Relaxed structures: Ag2In2SSe3

In Ag2In2SSe3, one In atom in 8 was replaced by Zn, Ge or Cd. All runs used one cell of 32 atoms, in which the atoms and the lattice relaxed.

Ag2In2SSe3 (C2), relaxed in r2SCAN (our DFT code):
{"group": "C2", "cell": {"a": 13.149, "b": 6.124, "c": 6.047, "beta": 117.0}, "sites": [["Ag", "4c", 0.1163, 0.9979, 0.8398], ["In", "4c", 0.1247, 0.4893, 0.3756], ["S", "2b", 0, 0.2652, 0.5], ["Se", "2a", 0, 0.738, 0], ["Se", "4c", 0.2469, 0.2336, 0.2484]]}

Ag2In2SSe3 (C2), relaxed in vdW-DF2 (VASP):
{"group": "C2", "cell": {"a": 13.668, "b": 6.368, "c": 6.297, "beta": 116.89}, "sites": [["Ag", "4c", 0.1169, 0.9994, 0.8428], ["In", "4c", 0.1245, 0.4884, 0.3762], ["S", "2b", 0, 0.2645, 0.5], ["Se", "2a", 0, 0.7361, 0], ["Se", "4c", 0.2476, 0.2344, 0.2498]]}

Zn substituting for In in Ag2In2SSe3 (C2), 1 in 8, relaxed in r2SCAN (our DFT code):
32
Lattice="-2.732 6.081 5.3777 -2.7337 -6.0803 5.3761 13.0567 0.0019 -0.0675" pbc="T T T"
Ag 11.062 -0.043 0.771
Se 8.968 -1.517 1.315
Se 2.571 1.44 1.308
Zn 7.092 -0.095 1.994
S 5.262 -1.392 2.64
S 11.689 1.571 2.617
In 9.681 -3.061 3.243
In 3.28 -0.08 3.308
In 9.671 2.913 3.275
Se 7.714 1.362 3.874
Se 1.278 -1.597 4.016
Se 1.242 4.466 4.039
Ag 5.642 -3.047 4.475
Ag -0.763 -0.007 4.555
Ag 5.838 3.053 4.572
Se 10.311 -1.581 5.306
Se 3.803 1.466 5.345
Se 10.305 4.468 5.284
Se 3.851 -4.71 5.454
Ag 8.349 0.068 6.079
Ag 1.919 -3.071 6.153
Ag 1.864 3.066 6.244
Se 6.361 -1.604 6.645
Se -0.156 1.422 6.731
In -2.141 -3.114 7.39
In 4.392 -0.075 7.361
In -2.137 2.969 7.39
S 2.435 -1.474 8.04
S 8.932 1.608 7.99
In 0.503 -0.059 8.782
Se 5.017 1.446 9.373
Ag -3.532 -0.002 9.902

Zn substituting for In in Ag2In2SSe3 (C2), 1 in 8, relaxed in PBEsol (our DFT code):
32
Lattice="-2.6855 5.9722 5.2857 -2.6922 -5.9826 5.2941 13.0558 0.0073 0.04" pbc="T T T"
Ag 11.065 -0.036 0.856
Se 8.99 -1.479 1.345
Se 2.6 1.415 1.278
Zn 7.098 -0.09 2.025
S 5.289 -1.405 2.648
S 11.709 1.506 2.683
In 9.711 -3.011 3.282
In 3.302 -0.086 3.292
In 9.694 2.863 3.317
Se 7.724 1.333 3.921
Se 1.29 -1.575 4.016
Se 1.258 4.387 4.032
Ag 5.713 -2.994 4.476
Ag -0.721 -0.009 4.498
Ag 5.863 3.006 4.551
Se 10.356 -1.514 5.326
Se 3.851 1.478 5.307
Se 10.348 4.437 5.302
Se 3.903 -4.594 5.43
Ag 1.955 -3.027 6.097
Ag 8.398 0.059 6.077
Ag 1.911 3.004 6.176
Se 6.436 -1.58 6.586
Se -0.081 1.396 6.613
In -2.087 -3.068 7.286
In 4.448 -0.079 7.305
In -2.079 2.912 7.279
S 2.498 -1.493 7.962
S 9.001 1.535 7.964
In 0.57 -0.061 8.682
Se 5.083 1.413 9.334
Ag -3.446 -0.012 9.757

Zn substituting for In in Ag2In2SSe3 (C2), 1 in 8, relaxed in vdW-DF2 (VASP):
32
Lattice="-2.8224 6.3267 5.5938 -2.8283 -6.3309 5.5954 13.5705 0.0064 -0.0337" pbc="T T T"
Ag 11.5 -0.031 0.827
Se 9.331 -1.579 1.404
Se 2.68 1.495 1.376
Zn 7.365 -0.106 2.1
S 5.469 -1.453 2.771
S 12.157 1.644 2.758
In 10.073 -3.186 3.407
In 10.063 3.034 3.44
In 3.412 -0.089 3.452
Se 8.024 1.423 4.052
Se 1.333 -1.667 4.187
Se 1.298 4.652 4.2
Ag 5.89 -3.162 4.698
Ag -0.779 0.005 4.751
Ag 6.069 3.181 4.788
Se 10.727 4.642 5.538
Se 10.736 -1.655 5.557
Se 3.966 1.508 5.578
Se 4.019 -4.915 5.689
Ag 8.702 0.08 6.342
Ag 2.012 -3.199 6.416
Ag 1.961 3.204 6.494
Se 6.638 -1.666 6.954
Se -0.135 1.484 7.016
In -2.207 -3.245 7.696
In 4.583 -0.082 7.684
In -2.2 3.085 7.697
S 9.308 1.678 8.346
S 2.554 -1.531 8.384
In 0.546 -0.065 9.144
Se 5.24 1.502 9.77
Ag -3.652 0.002 10.312

Zn substituting for In in Ag2In2SSe3 (C2), 1 in 8, relaxed in HSE06 (our DFT code):
32
Lattice="-2.7291 6.1035 5.3919 -2.7323 -6.1096 5.3971 13.0652 0.0035 -0.058" pbc="T T T"
Ag 11.081 -0.031 0.753
Se 8.996 -1.522 1.343
Se 2.578 1.455 1.344
Zn 7.085 -0.102 2.008
S 11.697 1.585 2.636
S 5.25 -1.42 2.659
In 9.699 -3.084 3.253
In 3.284 -0.095 3.319
In 9.684 2.926 3.293
Se 7.726 1.383 3.889
Se 1.266 -1.592 4.012
Se 1.242 4.505 4.02
Ag 5.663 -3.057 4.54
Ag -0.773 0.006 4.605
Ag 5.834 3.062 4.618
Se 10.326 -1.622 5.33
Se 10.322 4.461 5.315
Se 3.808 1.436 5.365
Se 3.85 -4.747 5.466
Ag 1.921 -3.078 6.146
Ag 8.374 0.06 6.08
Ag 1.874 3.086 6.212
Se 6.375 -1.601 6.705
Se -0.149 1.442 6.771
In -2.145 -3.135 7.421
In 4.391 -0.083 7.396
In -2.141 2.973 7.421
S 8.949 1.607 8.026
S 2.442 -1.481 8.072
In 0.516 -0.061 8.8
Se 5.033 1.454 9.387
Ag -3.533 0.004 9.978

Ge substituting for In in Ag2In2SSe3 (C2), 1 in 8, relaxed in r2SCAN (our DFT code):
32
Lattice="-2.7321 6.1208 5.3823 -2.7224 -6.1155 5.3813 13.1136 -0.0106 -0.0246" pbc="T T T"
Ag 11.073 -0.041 0.885
Se 2.56 1.428 1.325
Ge 7.158 -0.073 2.015
S 5.262 -1.371 2.678
S -1.37 1.62 2.705
In 9.784 -3.148 3.336
In 9.767 2.993 3.342
In 3.214 -0.056 3.357
Se 7.784 1.409 3.965
Se 1.254 4.5 4.043
Se 1.286 -1.652 4.057
Ag 5.784 -3.071 4.454
Ag -0.729 -0.006 4.54
Ag 5.814 3.059 4.516
Se 3.898 -4.716 5.408
Se -2.719 -1.598 5.371
Se 3.836 1.461 5.378
Se 10.339 4.521 5.376
Ag 1.934 -3.132 6.228
Ag 8.403 -0.01 6.157
Ag 1.915 3.098 6.26
Se 6.384 -1.644 6.687
Se -0.134 1.466 6.714
Se 6.295 4.489 6.721
In -2.117 -3.12 7.399
In 4.442 -0.074 7.39
In -2.119 2.996 7.4
S 2.463 -1.448 8.049
S 9.019 1.594 8.021
In 0.494 -0.064 8.727
Se 5.097 1.413 9.42
Ag -3.532 -0.015 9.899

Ge substituting for In in Ag2In2SSe3 (C2), 1 in 8, relaxed in PBEsol (our DFT code):
32
Lattice="-2.6934 6.0119 5.3139 -2.6879 -6.014 5.3191 13.0769 -0.006 0.0462" pbc="T T T"
Ag 11.035 -0.031 0.935
Se 2.584 1.397 1.295
Ge 7.138 -0.072 2.029
S 5.259 -1.401 2.689
S -1.348 1.543 2.676
In 3.221 -0.066 3.347
In 9.777 -3.093 3.361
In 9.763 2.94 3.365
Se 7.766 1.379 3.994
Se 1.248 4.432 4.037
Se 1.279 -1.632 4.066
Ag 5.812 -3.01 4.461
Ag -0.695 -0.001 4.507
Ag 5.818 3.003 4.506
Se -2.677 -1.533 5.308
Se 3.851 1.473 5.347
Se 3.923 -4.592 5.375
Se 10.334 4.485 5.384
Ag 8.413 -0.008 6.13
Ag 1.956 -3.086 6.176
Ag 1.94 3.063 6.187
Se 6.428 -1.615 6.631
Se -0.069 1.446 6.615
Se 6.33 4.415 6.662
In -2.072 -3.075 7.319
In 4.467 -0.077 7.344
In -2.074 2.938 7.318
S 2.5 -1.473 7.986
S 9.037 1.519 7.986
In 0.542 -0.065 8.644
Se 5.118 1.383 9.393
Ag -3.478 -0.013 9.794

Ge substituting for In in Ag2In2SSe3 (C2), 1 in 8, relaxed in vdW-DF2 (VASP):
32
Lattice="-2.834 6.3548 5.6088 -2.8288 -6.3558 5.6125 13.6469 -0.0058 -0.0092" pbc="T T T"
Ag 11.532 -0.02 0.906
Se 2.674 1.485 1.396
Ge 7.431 -0.084 2.112
S 5.46 -1.45 2.8
S -1.416 1.675 2.817
In 10.187 -3.27 3.499
In 3.352 -0.065 3.503
In 10.182 3.102 3.489
Se 8.114 1.466 4.139
Se 1.334 -1.709 4.222
Se 1.305 4.682 4.202
Ag 6.028 -3.174 4.694
Ag 6.065 3.188 4.741
Ag -0.758 0.001 4.756
Se 4.054 -4.907 5.637
Se -2.825 -1.676 5.606
Se 4.006 1.501 5.611
Se 10.77 4.678 5.617
Ag 8.758 0.005 6.426
Ag 2.011 -3.239 6.479
Ag 1.996 3.217 6.487
Se 6.662 -1.698 7
Se -0.129 1.521 7.014
Se 6.579 4.675 7.037
In -2.197 -3.252 7.72
In 4.624 -0.085 7.717
In -2.199 3.104 7.72
S 2.576 -1.514 8.403
S 9.396 1.661 8.383
In 0.531 -0.079 9.098
Se 5.308 1.474 9.819
Ag -3.67 -0.009 10.339

Ge substituting for In in Ag2In2SSe3 (C2), 1 in 8, relaxed in HSE06 (our DFT code):
32
Lattice="-2.739 6.1265 5.4105 -2.7309 -6.1215 5.4089 13.1591 -0.0088 -0.0204" pbc="T T T"
Ag 11.135 -0.017 0.817
Se 2.579 1.449 1.368
Ge 7.178 -0.086 2.035
S 5.283 -1.389 2.693
S 11.783 1.602 2.695
In 9.83 -3.161 3.347
In 3.242 -0.072 3.366
In 9.815 2.985 3.358
Se 1.28 -1.63 4.044
Se 7.804 1.43 3.957
Se 1.257 4.52 4.028
Ag 5.795 -3.049 4.562
Ag -0.746 0.008 4.62
Ag 5.813 3.07 4.594
Se 3.904 -4.761 5.445
Se -2.73 -1.641 5.399
Se 3.845 1.421 5.406
Se 10.388 4.487 5.405
Ag 8.449 0.007 6.143
Ag 1.94 -3.107 6.205
Ag 1.922 3.113 6.227
Se 6.42 -1.618 6.765
Se -0.13 1.482 6.782
Se 6.34 4.516 6.789
In -2.136 -3.137 7.445
In 4.446 -0.082 7.439
In -2.136 2.988 7.448
S 2.476 -1.457 8.096
S 9.055 1.588 8.073
In 0.511 -0.074 8.766
Se 5.102 1.443 9.435
Ag -3.536 0.002 10.01

Cd substituting for In in Ag2In2SSe3 (C2), 1 in 8, relaxed in r2SCAN (our DFT code):
32
Lattice="-2.7217 6.0797 5.3572 -2.7236 -6.0926 5.3707 13.2297 0.002 0.0451" pbc="T T T"
Ag 11.272 -0.024 0.857
Se 2.62 1.444 1.373
Cd 7.206 -0.093 2.051
S 5.202 -1.498 2.706
S 11.853 1.608 2.702
In 9.891 -3.123 3.344
In 3.28 -0.112 3.372
In 9.858 2.971 3.401
Se 1.242 -1.592 4.047
Se 1.322 4.463 4.034
Se 7.916 1.441 4.085
Ag -0.821 -0.006 4.503
Ag 5.83 -3.048 4.563
Ag 5.915 3.055 4.588
Se 3.889 -4.626 5.376
Se 10.477 -1.616 5.405
Se 3.903 1.446 5.381
Se -2.675 4.496 5.361
Ag 1.94 -3.051 6.182
Ag 8.533 0.027 6.224
Ag 1.898 3.006 6.213
Se 6.502 -1.609 6.737
Se -0.147 1.398 6.68
Se 6.532 4.472 6.725
In -2.104 -3.118 7.388
In 4.509 -0.077 7.412
In -2.1 2.96 7.389
S 2.532 -1.468 8.071
S -4.057 1.562 8.078
In 0.566 -0.048 8.737
Se 5.181 1.433 9.428
Ag -3.415 -0.011 9.941

Cd substituting for In in Ag2In2SSe3 (C2), 1 in 8, relaxed in PBEsol (our DFT code):
32
Lattice="-2.6847 5.9773 5.2883 -2.6887 -5.99 5.3006 13.1943 0.0043 0.1152" pbc="T T T"
Ag 11.247 -0.017 0.896
Se 2.642 1.421 1.337
Cd 7.195 -0.092 2.07
S 5.218 -1.51 2.703
S 11.835 1.535 2.736
In 9.881 -3.062 3.36
In 3.299 -0.111 3.351
In 9.848 2.914 3.418
Se 1.249 -1.563 4.042
Se 1.32 4.386 4.036
Se 7.888 1.409 4.108
Ag -0.781 -0.005 4.461
Ag 5.848 -2.993 4.557
Ag 5.917 3.006 4.576
Se 3.921 1.464 5.346
Se -2.642 4.457 5.288
Se 3.91 -4.513 5.357
Se 10.476 -1.541 5.406
Ag 1.959 -2.99 6.125
Ag 8.538 0.032 6.207
Ag 1.921 2.955 6.157
Se -0.089 1.372 6.584
Se 6.541 -1.581 6.668
Se 6.559 4.413 6.66
In -2.063 -3.069 7.3
In -2.056 2.909 7.301
In 4.536 -0.077 7.36
S 2.569 -1.486 8.005
S -4.007 1.497 7.973
In 0.614 -0.049 8.659
Se 5.197 1.415 9.39
Ag -3.353 -0.009 9.819

Cd substituting for In in Ag2In2SSe3 (C2), 1 in 8, relaxed in vdW-DF2 (VASP):
32
Lattice="-2.8192 6.3211 5.5854 -2.8254 -6.3411 5.6049 13.737 0.0066 0.0587" pbc="T T T"
Ag 11.706 -0.013 0.882
Se 2.727 1.501 1.439
Cd 7.478 -0.09 2.142
S 5.404 -1.554 2.83
S 12.313 1.664 2.831
In 10.271 -3.243 3.505
In 3.412 -0.12 3.516
In 10.245 3.082 3.551
Se 1.295 -1.662 4.218
Se 1.364 4.645 4.204
Se 8.217 1.499 4.261
Ag -0.835 0.004 4.719
Ag 6.051 -3.152 4.775
Ag 6.141 3.183 4.812
Se 4.046 -4.825 5.608
Se 4.057 1.487 5.619
Se -2.774 4.658 5.589
Se 10.891 -1.685 5.654
Ag 2.024 -3.173 6.447
Ag 8.866 0.033 6.486
Ag 1.988 3.141 6.474
Se 6.762 -1.678 7.046
Se -0.133 1.458 6.983
Se 6.796 4.654 7.034
In -2.185 -3.253 7.714
In 4.686 -0.088 7.743
In -2.178 3.07 7.71
S 2.638 -1.535 8.428
S -4.212 1.623 8.42
In 0.595 -0.065 9.114
Se 5.379 1.492 9.834
Ag -3.552 -0.003 10.377

Cd substituting for In in Ag2In2SSe3 (C2), 1 in 8, relaxed in HSE06 (our DFT code):
32
Lattice="-2.7305 6.1052 5.3931 -2.7398 -6.1284 5.4146 13.1926 0.0099 -0.0042" pbc="T T T"
Ag 11.243 -0.007 0.789
Se 2.609 1.462 1.394
Cd 7.165 -0.095 2.035
S 5.175 -1.507 2.708
S 11.814 1.62 2.68
In 9.85 -3.139 3.318
In 3.262 -0.122 3.37
In 9.823 2.984 3.374
Se 1.224 -1.596 4.042
Se 1.299 4.5 4.022
Se 7.883 1.461 4.055
Ag 5.783 -3.057 4.602
Ag -0.832 -0.001 4.576
Ag 5.881 3.069 4.624
Se 3.852 -4.676 5.389
Se 10.435 -1.651 5.394
Se 3.87 1.421 5.393
Se -2.687 4.486 5.398
Ag 1.916 -3.061 6.186
Ag 8.497 0.028 6.191
Ag 1.887 3.033 6.205
Se -0.164 1.422 6.742
Se 6.462 -1.605 6.776
Se 6.5 4.505 6.756
In -2.138 -3.146 7.444
In 4.46 -0.085 7.441
In -2.133 2.965 7.438
S 2.493 -1.475 8.11
S -4.076 1.562 8.132
In 0.535 -0.058 8.775
Se 5.133 1.447 9.435
Ag -3.454 -0.009 10.041
